Relaxed surfaces of BiSb3O6 (Pnma)

Miller indices refer to the conventional cell with roughly a = 7.9 Å, b = 7.9 Å, c = 11.2 Å. A slab's termination, or an adsorbate's site, needn't be the most stable one. Unless it was free, the lattice is the bulk crystal's, which may come from another functional.

A (121) slab (16 Bi, 96 O and 48 Sb atoms), relaxed in r2SCAN:
160
Lattice="13.8417 0 0 4.4529 15.3088 0 0 0 31.0055" pbc="T T F"
O 10.939 5.029 7.273
O 13.268 12.77 7.273
Sb 10.078 3.417 7.99
Sb 11.203 6.83 7.972
Bi 12.429 11.02 8.007
Sb 13.363 14.571 7.999
O 8.407 4.284 8.502
O 9.349 7.175 8.478
O 10.615 11.921 8.488
O 11.474 14.712 8.515
Sb 10.273 13.539 9.538
Bi 8.047 6.014 9.64
O 8.72 1.617 9.704
O 11.008 3.46 9.746
O 11.887 6.273 9.724
Sb 9.144 9.794 9.719
Sb 6.843 2.246 9.766
O 11.087 9.322 9.793
O 13.381 11.216 9.841
O 14.072 14.078 9.787
O 4.238 3.055 10.67
O 6.367 10.588 10.691
Sb 11.279 4.938 11.037
O 8.571 8.415 11.049
O 9.257 11.301 10.997
O 6.224 0.908 11.124
O 7.152 3.711 11.084
Sb 13.441 12.723 11.1
O 11.512 13.19 11.054
Bi 10.13 1.179 11.198
O 9.42 5.573 11.162
Sb 12.359 8.949 11.292
Bi 3.446 1.268 11.412
Sb 4.333 4.851 11.443
Sb 5.505 8.976 11.429
Sb 6.642 12.403 11.382
O 1.607 2.174 11.892
O 2.437 4.972 11.925
O 3.824 9.843 11.904
O 4.778 12.723 11.895
O 8.778 0.002 12.312
O 9.741 2.942 12.312
O 11.143 7.756 12.334
O 11.976 10.589 12.314
Sb 6.928 0.329 12.898
Sb 1.219 3.786 12.921
Sb 8.056 3.789 12.859
Sb 9.236 7.889 12.854
Bi 10.156 11.491 12.893
Bi 3.444 11.58 13.028
Sb 0.105 0.053 13.101
O 4.12 7.184 13.136
O 5 4.344 13.243
Sb 16.09 7.82 13.154
O 6.39 9.04 13.207
O 7.328 11.876 13.169
O 6.481 14.88 13.224
O 4.291 1.469 13.31
O 7.204 2.155 13.619
O 9.292 9.708 13.612
O 11.091 0.894 13.988
O 13.445 8.665 14.002
O 14.014 1.567 14.37
O 17.772 14.007 14.428
O 2.423 3.464 14.468
O 15.421 6.501 14.503
O 16.371 9.292 14.469
Sb 6.681 10.529 14.489
Sb 4.351 2.995 14.562
O 4.811 11.166 14.552
Sb 11.372 2.716 14.709
Bi 5.482 6.76 14.688
Bi 12.602 6.88 14.711
Sb 14.678 14.579 14.737
Sb 13.504 10.477 14.757
Sb 7.703 14.54 14.766
O 8.525 0.118 15.237
O 9.506 3.059 15.249
O 10.756 7.778 15.244
O 11.582 10.618 15.23
O 2.844 0.874 15.762
O 4.094 5.592 15.757
O 5.075 8.534 15.768
O 6.471 13.343 15.776
Sb 10.35 9.421 16.239
Sb 4.549 13.484 16.249
Bi 0.999 1.772 16.295
Bi 8.118 1.892 16.318
Sb 2.228 5.936 16.296
Sb 3.375 9.382 16.269
Sb 9.249 5.656 16.443
O 12.021 2.151 16.502
O 11.177 5.188 16.538
O 13.242 12.795 16.454
Sb 11.372 13.431 16.517
O 15.523 14.668 16.536
O 13.427 7.085 16.636
O 14.122 9.954 16.577
O 2.509 7.758 17.018
O 4.608 15.296 17.004
O 6.396 6.497 17.387
O 8.761 14.253 17.393
O 9.309 7.183 17.696
O 8.6 4.308 17.763
O 11.572 9.081 17.781
O 10.725 12.085 17.837
O 11.663 14.921 17.799
Sb 11.352 0.832 17.851
O 9.481 1.468 17.869
Sb 13.495 8.598 17.904
Bi 14.609 12.381 17.977
Sb 5.544 4.863 18.146
Sb 12.381 4.866 18.085
Sb 6.672 8.323 18.108
Bi 7.897 12.47 18.112
Sb 4.364 0.763 18.151
O 2.457 0.896 18.671
O 3.859 5.71 18.694
O 4.822 8.65 18.694
O 6.077 13.371 18.692
O 11.164 3.68 19.08
O 11.993 6.477 19.114
O 13.275 11.238 19.111
O 14.229 14.118 19.101
Sb 9.267 3.8 19.563
Bi 10.154 7.384 19.593
Sb 11.411 11.557 19.624
Sb 12.548 14.985 19.577
Sb 5.694 15.012 19.714
O 4.18 3.079 19.844
Bi 3.47 7.473 19.807
O 6.448 4.941 19.921
O 7.376 7.743 19.882
Sb 4.612 11.237 19.905
O 5.029 0.237 19.956
Sb 2.321 3.714 19.968
O 6.541 10.771 19.951
O 8.796 12.659 20.009
O 9.362 5.597 20.335
O 11.686 13.373 20.314
Sb 6.757 6.406 21.24
O 3.981 9.883 21.218
O 4.672 12.745 21.165
O 6.966 14.638 21.212
O 1.713 2.379 21.282
O 2.592 5.192 21.259
O 4.88 7.034 21.302
Sb 8.909 14.166 21.287
Bi 5.554 2.638 21.366
Sb 7.78 10.422 21.468
O 4.251 1.477 22.528
O 5.194 4.368 22.503
O 6.579 9.248 22.491
O 7.438 12.04 22.517
Sb 2.397 1.822 23.033
Sb 3.522 5.235 23.016
Sb 4.69 9.39 23.006
Bi 5.624 12.941 22.998
O 2.661 3.623 23.733
O 4.785 11.191 23.733

A (120) slab (16 Bi, 96 O and 48 Sb atoms), relaxed in r2SCAN:
160
Lattice="11.2523 0 0 0 17.9586 0 0 0 32.6413" pbc="T T F"
O 1.332 5.817 7.346
Sb 2.63 7.247 7.686
Sb 0.044 4.847 8.446
O 1.377 8.459 8.579
O 7.101 0.375 9.064
O 4.158 9.303 9.084
O 10.451 6.423 9.236
O 3.403 6.388 9.28
Sb 8.279 1.877 9.441
Sb 2.829 10.726 9.405
O 1.304 4.411 9.922
Bi 0.052 8.102 10.165
Sb 5.467 8.349 10.208
Bi 5.761 17.284 10.243
O 4.086 11.949 10.307
O 6.942 2.983 10.361
O 9.752 3.976 10.729
O 1.318 12.883 10.842
Sb 2.615 5.546 10.876
O 4.85 1.041 11.001
O 2.056 9.9 11.047
O 6.299 9.962 10.954
O 9.13 1.103 11.061
Sb 8.55 5.488 11.133
Sb 2.689 14.259 11.111
O 1.426 7.045 11.356
O 4.236 7.967 11.73
Sb 5.676 2.621 11.821
O 7.161 16.98 11.75
Bi 11.136 2.909 11.895
Bi 5.458 11.656 11.859
Sb 0.024 11.993 12.038
O 1.508 15.54 12.022
O 9.902 6.605 12.087
O 7.063 7.585 12.511
O 4.361 16.558 12.543
Sb 8.319 0.304 12.693
Sb 2.903 9.101 12.668
O 3.504 13.481 12.747
O 0.752 4.637 12.769
O 7.764 4.701 12.798
O 10.51 13.633 12.769
Sb 2.975 17.949 12.847
Sb 8.24 9.108 12.899
O 6.953 1.702 13.032
O 4.101 10.623 13.074
O 9.762 2.627 13.478
O 1.317 11.593 13.496
Sb 11.195 6.243 13.56
Bi 0.189 15.32 13.623
Bi 5.714 6.506 13.705
O 4.144 1.251 13.817
O 6.903 10.226 13.844
Sb 5.649 15.622 13.752
O 1.32 2.194 14.33
O 9.791 11.242 14.281
Sb 8.568 3.881 14.424
Sb 2.693 12.708 14.398
O 9.064 8.347 14.548
O 2.184 17.101 14.471
O 4.836 8.235 14.56
O 6.413 17.24 14.56
Sb 2.673 3.602 14.671
Sb 8.616 12.77 14.696
O 9.911 5.299 14.755
O 1.525 14.244 14.816
O 4.338 15.227 15.203
O 7.102 6.247 15.263
Sb 5.637 9.849 15.339
Bi 5.493 0.992 15.413
Sb 0.017 1.268 15.511
Bi 11.141 10.144 15.469
O 1.49 4.862 15.611
O 9.962 13.868 15.65
O 4.305 5.811 16.121
O 7.123 14.847 16.071
Sb 2.968 16.321 16.131
Sb 8.299 7.513 16.185
O 3.449 2.762 16.3
O 10.476 2.876 16.31
O 0.776 11.862 16.331
O 7.803 11.976 16.341
Sb 2.954 7.225 16.457
O 6.947 8.927 16.52
Sb 8.285 16.376 16.511
O 4.129 17.85 16.571
O 1.29 0.87 16.991
O 9.762 9.876 17.03
Sb 11.235 13.47 17.13
Bi 0.111 4.594 17.172
Bi 5.759 13.746 17.228
Sb 5.615 4.889 17.302
O 4.15 8.491 17.378
O 6.914 17.469 17.438
O 9.727 0.494 17.825
Sb 2.636 1.968 17.946
O 1.341 9.439 17.887
Sb 8.579 11.136 17.97
O 2.188 6.391 18.093
O 6.416 6.503 18.081
O 4.839 15.457 18.081
Sb 8.559 2.03 18.243
Sb 2.684 10.857 18.217
O 9.069 15.595 18.17
O 9.932 12.544 18.312
O 1.461 3.496 18.361
O 4.35 4.512 18.797
O 7.108 13.487 18.824
Bi 5.538 8.232 18.936
Sb 5.603 17.074 18.89
Bi 11.063 17.376 19.018
O 9.935 3.145 19.146
Sb 0.057 8.495 19.082
O 1.49 12.111 19.163
O 7.151 4.115 19.568
O 4.299 13.036 19.609
Sb 3.012 5.63 19.743
O 3.488 10.037 19.844
Sb 8.277 14.747 19.795
O 0.743 1.105 19.872
O 7.748 1.257 19.894
O 10.5 10.101 19.872
Sb 2.933 14.434 19.949
Sb 8.349 5.637 19.973
O 4.19 7.153 20.131
O 6.891 16.138 20.099
Sb 11.228 2.745 20.603
O 1.35 8.133 20.554
O 9.744 17.157 20.619
Bi 0.117 11.829 20.747
Bi 5.794 3.082 20.782
Sb 5.576 12.117 20.82
O 7.016 6.771 20.912
O 4.091 15.716 20.891
O 9.826 7.693 21.285
Sb 8.563 0.479 21.53
Sb 2.702 9.25 21.509
O 9.196 4.838 21.595
O 2.123 13.635 21.58
O 6.402 13.697 21.64
O 4.954 4.776 21.687
O 9.934 1.855 21.8
Sb 8.637 9.192 21.765
O 1.5 10.762 21.913
O 7.166 2.789 22.334
O 4.31 11.755 22.28
Sb 5.786 6.389 22.433
Bi 5.491 15.413 22.398
Bi 11.2 6.636 22.476
O 9.949 10.327 22.719
Sb 8.423 4.012 23.236
Sb 2.973 12.861 23.2
O 0.801 8.315 23.405
O 7.849 8.35 23.361
O 7.094 5.435 23.558
O 4.151 14.363 23.578
O 9.875 6.279 24.062
Sb 11.209 9.891 24.195
Sb 8.622 7.491 24.956
O 9.92 8.921 25.295

A (111) slab (12 Bi, 72 O and 36 Sb atoms), relaxed in r2SCAN:
120
Lattice="11.2949 0 0 -5.5421 12.5895 0 0 0 32.2042" pbc="T T F"
O -1.652 5.165 7.342
Sb 8.374 3.699 7.581
O 9.674 2.415 8.366
O 6.894 1.586 8.604
Bi -0.293 6.065 8.615
Bi 8.306 0.039 8.738
O 0.538 4.248 9.182
O 7.62 4.363 9.272
O 1.32 11.266 9.468
Sb 5.598 2.309 9.889
Sb -0.317 2.616 9.864
Sb 2.781 8.958 9.938
O 4.074 10.457 9.889
O -1.664 6.296 10.168
O 4.826 0.564 10.372
O 9.006 0.632 10.612
O 4.049 7.679 10.739
Sb 0.036 11.428 10.937
Sb 8.432 4.963 10.966
O 1.146 6.487 11.01
O 9.726 3.468 11.153
Sb 2.46 4.987 11.168
Sb 5.336 11.202 11.249
O 6.819 2.438 11.46
O 1.86 9.407 11.613
O 6.128 9.452 11.758
O 1.194 3.69 11.946
Sb 5.304 7.719 12.245
Sb 8.062 1.112 12.283
O 3.966 2.742 12.258
Sb -0.101 7.34 12.3
O 1.271 12.158 12.317
Sb 2.663 1.284 12.473
O 4.036 11.332 12.715
O 3.266 5.566 12.902
O -0.964 5.685 12.927
O -1.644 12.558 13.319
Bi 2.639 9.948 13.5
Bi 5.335 3.608 13.594
Bi -0.171 3.833 13.557
O 4.038 8.371 13.596
O -4.526 11.643 13.596
Bi -3.133 10.068 13.666
O 1.218 7.492 13.791
O 6.084 1.742 14.223
O 1.868 1.927 14.184
O 6.802 8.685 14.509
Sb 2.494 6.2 14.615
Sb 5.175 0.101 14.838
O 1.203 4.735 14.868
O -1.695 7.871 14.885
Sb 5.482 12.325 14.925
Sb 8.35 6.332 14.981
O 3.948 3.782 15.178
O 4.715 10.571 15.446
O -2.359 10.68 15.529
O -1.642 5.049 15.764
Sb 2.656 2.502 15.917
Sb 5.543 8.848 16.007
O 3.922 0.973 16.103
O 6.74 3.946 16.101
Sb -0.422 8.661 16.197
Sb 8.007 2.417 16.288
O -4.532 12.46 16.441
O 7.479 6.829 16.675
O 0.405 6.937 16.758
O 6.715 1.137 17.027
Sb -3.229 11.177 17.223
O 9.46 0.185 17.336
Sb -0.361 5.184 17.279
O 6.816 9.638 17.32
Sb 5.488 4.818 17.366
Sb 2.627 11.308 17.589
O -1.681 8.823 17.695
O 8.795 2.993 18.021
O 4.579 3.177 17.981
O 3.902 10.016 18.414
Bi -3.041 7.441 18.538
Bi -0.462 1.086 18.647
Bi 5.327 1.311 18.61
O -1.649 5.866 18.608
O 1.082 9.138 18.608
Bi 2.481 7.561 18.704
O 6.765 4.951 18.885
O 6.084 11.824 19.277
O 1.855 11.943 19.303
O 1.085 6.177 19.489
Sb 8 3.635 19.731
O 6.697 2.177 19.946
Sb 2.601 3.807 19.921
O 3.85 5.351 19.887
Sb 5.222 10.169 19.904
Sb -0.184 9.79 19.959
O 9.469 1.229 20.258
O -1.008 8.057 20.446
O 3.261 8.101 20.591
O 3.843 2.481 20.744
Sb -0.215 6.306 20.955
Sb 2.661 12.522 21.037
O 0.937 1.451 21.052
O 3.975 11.022 21.194
Sb -3.311 12.546 21.238
Sb 5.084 6.081 21.268
O 1.072 9.83 21.465
O 1.656 4.287 21.592
O 5.837 4.355 21.832
O -4.51 11.212 22.037
Sb -0.316 2.303 22.34
Sb 5.065 2.61 22.315
O 1.046 7.051 22.315
Sb 2.339 8.55 22.266
O 3.801 6.242 22.736
O 3.043 0.556 22.932
O 10.125 0.671 23.023
Bi 2.356 4.88 23.466
O 3.769 3.333 23.6
Bi 5.414 11.444 23.589
O 0.989 2.504 23.839
Sb 2.288 1.22 24.624
O -4.522 12.344 24.862
